Relaxed surfaces of Al2LiNa4AgF12 (R3)

Miller indices refer to the conventional cell with roughly a = 5.4 Å, c = 26.8 Å. A slab's termination, or an adsorbate's site, needn't be the most stable one. Unless it was free, the lattice is the bulk crystal's, which may come from another functional.

A (0001) slab (4 Ag, 8 Al, 48 F, 4 Li and 16 Na atoms), relaxed in r2SCAN with the first 42 atoms held:
80
Lattice="5.4278 0 0 0 9.4013 0 0 0 32.6895" pbc="T T F"
Na 2.714 1.567 11.769
Na 0 6.268 11.769
F 3.993 0.277 12.992
F 0.957 1.104 12.992
F 3.191 3.32 12.992
F 1.279 4.978 12.992
F 3.671 5.805 12.992
F 0.477 8.02 12.992
Na 0 3.134 13.266
Na 2.714 7.834 13.266
Al 0 0 14.057
Al 2.714 4.701 14.057
F 4.999 1.453 15.059
F 1.67 3.603 15.059
F 4.187 4.345 15.059
F 2.285 6.154 15.059
F 4.384 8.303 15.059
F 1.473 9.046 15.059
Na 2.714 1.567 15.354
Na 0 6.268 15.354
Li 0 3.134 16.345
Li 2.714 7.834 16.345
F 3.051 0.136 17.328
F 1.307 1.99 17.328
F 3.784 2.574 17.328
F 0.337 4.837 17.328
F 4.021 6.691 17.328
F 1.07 7.275 17.328
Ag 0 0 17.373
Ag 2.714 4.701 17.373
Al 2.714 1.567 18.422
Al 0 6.268 18.422
F 1.731 0.461 19.434
F 4.163 1.269 19.434
F 2.247 2.971 19.434
F 4.445 5.161 19.434
F 1.449 5.969 19.434
F 4.961 7.672 19.434
Na 0 3.134 19.854
Na 2.714 7.834 19.854
Na 0 0 20.703
Na 2.714 4.701 20.703
Li 5.403 9.353 7.909
F 0.36 1.612 8.438
Ag 0.019 6.132 8.43
F 1.255 8.184 8.354
F 3.719 8.952 8.361
Ag 2.684 1.671 8.476
F 4.011 3.477 8.467
F 1.064 4.105 8.459
F 3.179 6.452 8.464
Al 2.713 7.863 9.443
Al 5.424 3.1 9.493
Na 2.714 4.71 9.944
F 2.187 9.28 10.434
F 4.474 1.971 10.541
F 1.443 2.793 10.518
F 4.952 4.503 10.529
F 1.726 6.77 10.478
F 4.154 7.667 10.524
Na 0.024 0.016 10.953
Na 2.707 1.551 21.355
F 4.036 3.254 21.933
F 3.187 6.473 22.024
F 1.254 8.181 22.038
F 3.645 9.024 21.989
F 0.588 1.687 22.082
F 1.013 4.21 22.086
Na 5.417 6.266 22.621
Al 0.008 3.087 23.104
Al 2.714 7.884 23.094
Na 0.044 9.333 23.715
Na 2.647 4.823 23.865
F 4.826 4.47 24.014
F 4.184 7.625 24.036
F 4.47 1.91 24.104
F 1.71 6.788 24.063
F 2.235 9.346 24.097
F 1.481 2.859 24.178
Li 2.738 1.603 24.52

A (0001) slab (2 Ag, 4 Al, 24 F, 2 Li and 8 Na atoms), relaxed in r2SCAN with the first 20 atoms held:
40
Lattice="5.4278 0 0 -2.7139 4.7006 0 0 0 31.6989" pbc="T T F"
Na 2.714 1.567 11.769
F 3.993 0.277 12.992
F 0.957 1.104 12.992
F 3.191 3.32 12.992
Na 0 3.134 13.266
Al 0 0 14.057
F -0.429 1.453 15.059
F 1.67 3.603 15.059
F -1.241 4.345 15.059
Na 2.714 1.567 15.354
Li 0 3.134 16.345
F 3.051 0.136 17.328
F 1.307 1.99 17.328
F 3.784 2.574 17.328
Ag 0 0 17.373
Al 2.714 1.567 18.422
F 1.731 0.461 19.434
F 4.163 1.269 19.434
F 2.247 2.971 19.434
Na 0 3.134 19.854
Li 0 0 7.901
F 0.364 1.707 8.278
F -1.418 3.532 8.278
F 1.054 4.162 8.278
Ag 2.714 1.567 8.484
Al 0 3.134 9.374
F -0.963 1.996 10.382
F 1.466 2.869 10.382
F -0.504 4.536 10.382
Na 0 0 11.14
Na 0 0 20.844
F 0.618 1.816 21.887
F -1.45 3.258 21.887
F 0.832 4.328 21.887
Na 2.714 1.567 22.699
Al 0 3.134 22.988
F -0.883 1.931 23.977
F 1.483 2.97 23.977
F -0.6 4.5 23.977
Na 0 0 24.369

A (10-17) slab (4 Ag, 8 Al, 48 F, 4 Li and 16 Na atoms), relaxed in r2SCAN with the first 30 atoms held:
80
Lattice="5.4278 0 0 -2.7139 14.1467 0 0 0 26.4634" pbc="T T F"
F 3.671 8.544 11.06
F 0.337 1.531 11.278
Ag 2.714 1.665 11.329
F 1.279 9.185 11.582
Na 0 7.413 11.716
F 4.163 5.627 11.899
Na 2.714 13.322 11.905
F -0.429 13.223 12.205
F 1.731 6.254 12.409
Al 2.714 4.757 12.495
Na 0 10.788 12.534
F 3.191 10.471 12.629
F 3.784 3.285 12.707
Li 0 2.23 13.116
F 1.307 3.738 13.076
F 4.187 0.479 13.348
Na 2.714 8.091 13.364
F 1.67 1.055 13.817
F -0.467 7.952 13.792
Al 0 13.717 13.9
F 0.957 12.189 14.028
F 3.051 5.175 14.247
Ag 0 5.309 14.298
F -1.435 12.83 14.551
Na 2.714 11.057 14.685
Na 2.714 2.82 14.873
F 1.449 9.272 14.867
F -0.429 2.721 15.174
F -0.983 9.898 15.378
Na 0 0.286 15.503
F 1.456 7.083 7.263
F 5.07 0.452 7.878
Na 2.793 0.24 8.106
F 0.792 4.795 8.065
F -0.706 7.985 8.066
Al 0.168 6.436 8.195
F 0.247 12.158 8.368
Ag 2.59 12.162 8.498
Na 2.705 3.883 8.639
F 4.035 5.685 8.603
Na 0.029 9.937 8.777
F 1.513 1.942 8.941
Na 2.8 7.511 9.066
F 2.265 9.763 9.231
F 4.411 2.527 9.358
Al 0.038 1.104 9.503
F 0.783 6.699 9.801
F -1.591 13.773 9.787
F 4.043 0.069 10.117
Li -0.01 12.621 10.235
Na 0.009 4.369 10.402
F -1.249 11.005 10.403
F 2.275 4.223 10.83
F 1.65 11.574 10.933
Al 2.709 10.063 10.951
Al 0.015 8.404 15.446
F 0.472 14.073 15.63
F 1.116 6.967 15.672
Li 2.779 5.864 16.06
F -1.346 7.375 16.057
Na -0.077 11.81 16.111
F 1.405 4.161 16.267
F 4.299 4.651 16.678
F 2.026 11.467 16.718
Al -0.033 3.181 16.894
F 1.012 1.726 17.017
F 0.331 8.812 17.277
F 3.938 2.322 17.515
Ag 2.721 8.567 17.539
Na 0.238 6.135 17.624
Na 2.745 0.467 17.801
F -1.346 12.746 17.761
F 2.425 6.298 18.033
Na 2.658 4.072 18.228
Al 2.615 11.892 18.284
F 0.407 3.845 18.508
Li 0.019 10.005 18.633
F -1.71 10.507 18.644
F 1.797 13.373 18.602
F 1.397 10.971 19.184

A (01-12) slab (6 Ag, 12 Al, 72 F, 6 Li and 24 Na atoms), relaxed in r2SCAN with the first 44 atoms held:
120
Lattice="9.4684 0 0 0 10.8557 0 0 0 28.1632" pbc="T T F"
Na 4.719 2.714 11.846
Na 4.719 8.142 11.846
Li 0.087 0 11.882
Li 0.087 5.428 11.882
F 0.829 1.644 12.735
F 5.72 4.47 12.688
F 0.829 7.071 12.735
F 5.72 9.898 12.688
Na 3.399 0 13.043
F 7.786 0.429 13.042
Na 8.102 2.714 13.032
Na 3.399 5.428 13.043
F 7.786 5.857 13.042
Na 8.102 8.142 13.032
F 2.948 3.18 13.058
F 2.948 8.608 13.058
F 0.636 4.121 13.286
F 0.636 9.549 13.286
F 5.446 1.435 13.468
F 5.446 6.863 13.468
Al 1.529 2.714 14.048
Al 1.529 8.142 14.048
Al 6.359 0 14.082
Al 6.359 5.428 14.082
F 2.385 1.265 14.664
F 7.187 3.955 14.748
F 2.385 6.692 14.664
F 7.187 9.383 14.748
F 0.023 2.377 15.035
F 4.897 4.951 15.032
F 0.023 7.805 15.035
F 4.897 10.378 15.032
Ag 0.02 0 15.179
Ag 0.02 5.428 15.179
Na 5.094 2.714 15.298
Na 5.094 8.142 15.298
F 6.941 1.044 15.449
F 2.117 3.697 15.427
F 6.941 6.472 15.449
F 2.117 9.125 15.427
Na 3.163 0 16.281
Li 8 2.714 16.317
Na 3.163 5.428 16.281
Li 8 8.142 16.317
Na 6.249 10.812 7.459
Li 1.488 2.676 8.024
F 4.438 0.646 8.347
F 7.73 1.234 8.302
F 1.915 1.017 8.524
F 2.704 3.884 8.482
F 7.368 6.684 8.506
F 2.823 9.44 8.463
F 4.472 5.806 8.562
F 1.93 6.36 8.596
F 9.186 8.507 8.63
F 9.36 3.187 8.654
F 6.836 3.676 8.704
Na 9.314 5.521 8.691
F 6.704 9.218 8.801
Na 4.75 2.836 8.857
Na 4.606 7.996 8.873
Na 0.064 10.633 8.919
Al 3.139 0 9.459
Al 3.053 5.371 9.526
Al 7.892 2.545 9.566
Al 7.808 7.991 9.617
Na 6.306 5.322 10.245
Ag 1.471 8.062 10.432
F 4.309 9.855 10.399
F 8.886 1.309 10.478
F 6.406 1.969 10.453
F 4.122 4.283 10.496
F 8.813 6.758 10.527
F 3.506 1.387 10.574
F 1.73 10.454 10.61
F 1.633 4.986 10.655
F 3.485 6.731 10.69
F 6.396 7.573 10.654
Na 6.47 10.632 10.739
Ag 1.506 2.694 10.756
F 8.243 3.768 10.869
F 8.304 9.295 10.863
F 4.402 1.588 17.144
F 3.879 7.452 17.123
F 9.085 4.197 17.245
F 9.01 9.565 17.249
Na 6.244 0.071 17.257
Na 1.481 8.061 17.32
Na 6.574 5.279 17.417
F 6.123 8.666 17.444
F 1.353 0.578 17.537
F 6.417 3.021 17.469
F 8.777 6.75 17.552
F 8.329 1.13 17.739
Na 1.707 2.918 17.666
F 4.144 4.087 17.695
F 1.632 5.794 17.82
F 3.91 9.762 18.199
Al 4.937 2.661 18.507
Al 4.707 8.189 18.536
Al 9.409 10.796 18.525
Al 0.058 5.408 18.589
F 5.548 6.639 18.874
F 5.751 1.183 19.259
F 3.383 2.361 19.333
F 7.909 5.132 19.292
F 1.1 9.585 19.25
Na 2.686 0.357 19.383
F 0.819 4.086 19.477
Na 3.792 5.298 19.509
Ag 7.652 7.705 19.544
Ag 8.056 2.788 19.576
F 8.049 10.144 19.555
F 3.39 7.614 19.651
F 0.373 1.102 19.809
F 5.528 3.693 19.803
F 0.332 6.647 19.895
F 5.559 8.977 19.965
Li 6.386 10.565 20.045
Na 1.607 8.096 20.672

A (10-14) slab (3 Ag, 6 Al, 36 F, 3 Li and 12 Na atoms), relaxed in r2SCAN with the first 20 atoms held:
60
Lattice="5.4278 0 0 0 10.9138 0 0 0 24.9849" pbc="T T F"
F 3.671 1.312 11.258
F 4.187 3.842 11.266
F 4.163 9.19 11.272
F 3.784 6.717 11.413
Li 0 5.59 11.519
Na 0 0.044 11.582
Al 2.714 2.818 11.55
Al 2.714 8.191 11.609
F 1.279 1.787 11.935
F 1.67 4.268 11.874
F 1.307 7.052 11.891
F 1.731 9.654 11.934
F 3.191 2.739 13.293
Na 0 3.07 13.287
Na 2.714 0.249 13.352
Na 2.714 5.679 13.371
F 3.051 8.116 13.409
Ag 0 8.232 13.494
F 4.999 5.503 13.634
F 4.961 10.912 13.727
F 1.05 9.92 6.996
F 1 6.678 7.208
Na 2.568 8.261 7.435
F 1.136 1.451 7.63
F 1.229 4.245 7.729
Al 0.067 0.074 7.921
Li 2.515 2.773 7.907
F 4.208 4.182 7.933
Al 5.414 5.48 7.923
F 4.086 6.667 7.955
F 4.251 9.697 8.118
F 4.164 1.226 8.167
Na 5.393 2.788 9.468
F 0.65 10.754 9.541
Ag 2.729 5.441 9.648
F 0.283 5.698 9.642
Na 5.333 8.124 9.625
Na 2.876 10.726 9.726
F 2.279 2.87 9.799
F 2.273 8.248 9.835
F 1.477 1.009 15.039
F 0.925 3.982 15.115
F 1.483 6.498 15.074
F 1.095 9.454 15.161
Al 0.008 5.513 15.426
Al 0.041 0.022 15.451
Na 2.741 2.755 15.523
Li 2.759 8.42 15.502
F 4.467 7.016 15.71
F 4.032 9.836 15.746
F 4.535 1.516 15.756
F 3.952 4.56 15.805
Na 2.682 6.027 17.022
Na 0.204 8.449 17.084
Na 0.207 2.944 17.164
F 0.49 5.415 17.162
F 0.38 10.774 17.21
F 2.389 8.185 17.323
Ag 2.761 0.16 17.365
F 2.268 2.357 17.636

A (0001) slab (6 Ag, 12 Al, 72 F, 6 Li and 24 Na atoms), relaxed in r2SCAN with the first 63 atoms held:
120
Lattice="9.4013 0 0 4.7006 8.1417 0 0 0 32.6895" pbc="T T F"
Na 6.268 0 11.769
Na 1.567 2.714 11.769
Na 6.268 5.428 11.769
F 9.678 1.435 12.992
F 5.805 1.757 12.992
F 3.32 2.237 12.992
F 4.978 4.149 12.992
F 10.505 4.47 12.992
F 8.02 4.951 12.992
F 9.678 6.863 12.992
F 5.805 7.184 12.992
F 12.721 7.664 12.992
Na 3.134 0 13.266
Na 7.834 2.714 13.266
Na 3.134 5.428 13.266
Al 0 0 14.057
Al 4.701 2.714 14.057
Al 9.401 5.428 14.057
F 1.453 0.429 15.059
F 8.303 1.044 15.059
F 4.345 1.241 15.059
F 6.154 3.143 15.059
F 3.603 3.758 15.059
F 9.046 3.955 15.059
F 10.854 5.857 15.059
F 8.303 6.472 15.059
F 4.345 6.669 15.059
Na 6.268 0 15.354
Na 1.567 2.714 15.354
Na 6.268 5.428 15.354
Li 3.134 0 16.345
Li 7.834 2.714 16.345
Li 3.134 5.428 16.345
F 6.691 1.407 17.328
F 2.574 1.644 17.328
F 9.538 2.377 17.328
F 11.392 4.121 17.328
F 7.275 4.358 17.328
F 4.837 5.091 17.328
F 6.691 6.835 17.328
F 11.975 7.071 17.328
F 9.538 7.805 17.328
Ag 0 0 17.373
Ag 4.701 2.714 17.373
Ag 9.401 5.428 17.373
Al 6.268 0 18.422
Al 1.567 2.714 18.422
Al 6.268 5.428 18.422
F 7.672 0.467 19.434
F 5.161 0.983 19.434
F 1.269 1.265 19.434
F 2.971 3.18 19.434
F 9.862 3.697 19.434
F 5.969 3.978 19.434
F 7.672 5.894 19.434
F 5.161 6.411 19.434
F 10.67 6.692 19.434
Na 3.134 0 19.854
Na 7.834 2.714 19.854
Na 3.134 5.428 19.854
Na 0 0 20.703
Na 4.701 2.714 20.703
Na 9.401 5.428 20.703
Li -0.001 0 7.871
Li 4.7 2.714 7.951
F 3.452 1.495 8.324
F 8.857 1.633 8.297
F 6.379 2.242 8.324
F 4.269 4.404 8.324
F 12.96 6.854 8.297
F 6.386 7.796 8.297
F 8.192 4.095 8.427
F 11.16 5.048 8.427
F 8.851 7.142 8.427
Ag 10.879 2.808 8.494
Ag 6.392 5.457 8.494
Ag 10.931 8.018 8.495
Al 3.098 0.057 9.411
Al 7.802 2.655 9.411
Al 3.2 5.43 9.411
Na 9.401 5.428 10.006
F 1.938 1.022 10.389
F 7.546 1.168 10.389
F 4.617 5.952 10.389
F 4.479 0.576 10.455
F 9.208 3.1 10.452
F 6.662 3.591 10.455
F 2.96 3.974 10.455
F 11.514 6.424 10.453
F 7.481 6.759 10.452
Na 0 0 11.051
Na 4.701 2.714 11.096
Na 6.267 -0.001 21.525
F 6.536 2.156 21.818
F 12.702 6.831 21.818
F 8.966 7.296 21.818
F 3.398 1.502 21.992
F 9.003 1.733 21.992
F 11.101 4.906 21.992
F 8.112 4.162 22.07
F 4.25 4.463 22.07
F 6.44 7.657 22.071
Na 1.567 2.714 22.664
Na 6.267 5.428 22.77
Al 3.213 0.007 23.04
Al 7.801 2.641 23.04
Al 12.488 5.493 23.04
Na 0.166 0.15 23.891
Na 4.487 2.782 23.89
Na 9.448 5.209 23.889
F 4.697 0.555 23.954
F 7.533 1.082 23.956
F 6.564 3.495 23.982
F 4.446 6.136 23.982
F 11.273 6.504 23.955
F 7.792 6.651 23.982
F 2.173 0.985 24.1
F 9.167 3.053 24.1
F 2.761 4.103 24.1
Li 6.267 0 24.549
